Relaxed structures: In0.8125Al0.125Ga0.0625As0.1875Sb0.8125/In0.625Al0.1875Ga0.1875Sb on In0.625Al0.375Sb(001)

Each layer is strained to the substrate's lattice, and an alloy is one quasirandom cell.

Bulk In0.8125Al0.125Ga0.0625As0.1875Sb0.8125, strained in its (001) plane (2 Al, 3 As, 1 Ga, 13 In and 13 Sb atoms), relaxed in r2SCAN+rVV10:
32
Lattice="9.0382 0 0 0 9.0382 0 0 0 12.6904" pbc="T T T"
In 4.542 4.47 0.791
In 9.023 4.483 0.766
In 0.07 0.039 0.887
In 4.462 0.053 0.909
As 2.239 0.044 2.418
Sb 2.247 4.503 2.385
Sb 6.815 0.117 2.517
Sb 6.802 4.411 2.492
In 2.229 6.869 3.91
In 2.154 2.201 3.995
In 6.803 6.784 4.019
Ga 6.9 2.26 4.099
Sb 4.59 2.231 5.466
As 8.977 2.314 5.552
Sb 4.489 6.816 5.574
Sb 0.025 6.711 5.66
Al 9.02 4.369 7.019
In 0.045 0.115 7.127
In 4.535 4.485 7.115
In 4.448 0.045 7.212
Sb 2.15 4.482 8.591
As 2.23 0.026 8.665
Sb 6.884 4.414 8.694
Sb 6.787 0.092 8.769
In 2.248 2.181 10.205
In 2.228 6.851 10.173
Al 6.792 2.254 10.304
In 6.803 6.771 10.291
Sb 4.574 2.23 11.799
Sb 8.985 2.219 11.817
Sb 0.027 6.816 11.922
Sb 4.49 6.806 11.902

Bulk In0.625Al0.1875Ga0.1875Sb, strained in its (001) plane (3 Al, 3 Ga, 10 In and 16 Sb atoms), relaxed in r2SCAN+rVV10:
32
Lattice="9.0382 0 0 0 9.0382 0 0 0 12.7277" pbc="T T T"
Ga 4.553 4.553 0.799
In 9.004 4.553 0.788
Al 4.551 9.011 0.8
In 9.002 9.002 0.789
Sb 2.36 4.533 2.299
Sb 2.352 9.026 2.309
Sb 6.677 4.601 2.402
Sb 6.68 8.952 2.413
In 2.339 2.265 3.978
In 6.717 2.263 3.978
In 2.325 6.775 3.978
Al 6.711 6.773 3.978
Sb 8.952 6.776 5.439
Sb 9.036 2.26 5.543
Sb 4.603 6.772 5.649
Sb 4.542 2.27 5.753
Ga 4.552 4.554 7.171
In 9.006 4.554 7.158
Al 4.549 9.007 7.171
In 9.002 9.001 7.161
Sb 2.359 4.531 8.667
Sb 2.351 9.029 8.677
Sb 6.677 4.608 8.773
Sb 6.68 8.943 8.785
In 2.336 2.265 10.342
In 6.714 2.262 10.343
In 2.318 6.775 10.341
Ga 6.702 6.771 10.342
Sb 8.938 6.775 11.796
Sb 9.035 2.26 11.903
Sb 4.603 6.772 12.005
Sb 4.538 2.271 12.112

A superlattice of the two layers (7 Al, 5 As, 6 Ga, 35 In and 43 Sb atoms), relaxed in r2SCAN:
96
Lattice="9.0382 0 0 0 9.0382 0 0 0 38.1309" pbc="T T T"
In 8.994 4.521 0.735
In 0.074 0.009 0.828
In 4.568 4.494 0.849
In 4.455 0.035 0.978
As 2.206 0.013 2.427
Sb 2.222 4.541 2.368
Sb 6.846 0.126 2.515
Sb 6.826 4.407 2.525
In 2.215 6.866 3.949
In 2.142 2.212 3.963
In 6.819 6.796 4.027
Ga 6.919 2.255 4.116
Sb 4.583 2.23 5.453
As 8.991 2.314 5.565
Sb 4.499 6.819 5.58
Sb 0.018 6.712 5.693
Al 9.021 4.367 7.033
In 0.047 0.119 7.147
In 4.537 4.481 7.118
In 4.447 0.05 7.217
Sb 2.149 4.484 8.598
As 2.231 0.026 8.678
Sb 6.888 4.413 8.702
Sb 6.787 0.095 8.783
In 2.239 2.182 10.213
In 2.221 6.851 10.185
Al 6.803 2.258 10.315
In 6.811 6.768 10.308
Sb 4.574 2.238 11.781
Sb 8.987 2.218 11.848
Sb 4.486 6.796 11.899
Sb 0.032 6.816 11.958
In 4.529 4.461 13.479
In 9.037 4.479 13.499
In 0.065 0.04 13.626
In 4.461 0.058 13.563
As 2.28 0.059 15.11
Sb 2.269 4.479 15.123
Sb 6.765 0.112 15.214
Sb 6.78 4.399 15.179
In 2.303 6.885 16.589
In 6.744 6.766 16.7
In 2.205 2.174 16.752
Ga 6.847 2.26 16.792
As 8.94 2.233 18.174
Sb 0.034 6.792 18.225
Sb 4.621 2.253 18.321
Sb 4.493 6.785 18.367
In 9.023 4.408 19.733
Al 4.549 0.011 19.825
In 8.99 0.096 19.775
Ga 4.525 4.505 19.788
Sb 2.336 0.059 21.307
Sb 2.345 4.461 21.299
Sb 6.686 4.587 21.352
Sb 6.685 8.969 21.415
In 2.302 6.776 22.898
Al 6.728 6.762 22.939
In 2.344 2.263 23.045
In 6.708 2.276 22.975
Sb 8.958 6.773 24.415
Sb 9.018 2.263 24.556
Sb 4.59 6.768 24.587
Sb 4.559 2.271 24.776
Ga 4.549 4.571 26.153
In 9.004 4.563 26.152
Al 4.548 8.988 26.151
In 8.998 8.993 26.152
Sb 2.362 4.535 27.655
Sb 2.353 9.024 27.667
Sb 6.671 4.615 27.758
Sb 6.673 8.936 27.771
In 2.344 2.268 29.332
In 6.71 2.263 29.326
In 2.323 6.771 29.335
Ga 6.698 6.769 29.327
Sb 8.933 6.767 30.768
Sb 9.035 2.27 30.89
Sb 4.611 6.77 30.997
Sb 4.542 2.277 31.116
Ga 4.569 4.564 32.541
In 8.992 4.565 32.509
Al 4.553 9.005 32.518
In 9.004 8.992 32.476
Sb 2.352 4.57 34.01
Sb 2.34 8.992 34.005
Sb 6.697 8.943 34.11
Sb 6.689 4.611 34.169
In 2.306 2.263 35.606
In 6.745 2.229 35.699
In 2.314 6.781 35.744
Al 6.733 6.811 35.73
Sb 8.951 6.809 37.239
Sb 0.037 2.241 37.251
Sb 4.491 2.228 37.356
Sb 4.62 6.818 37.387
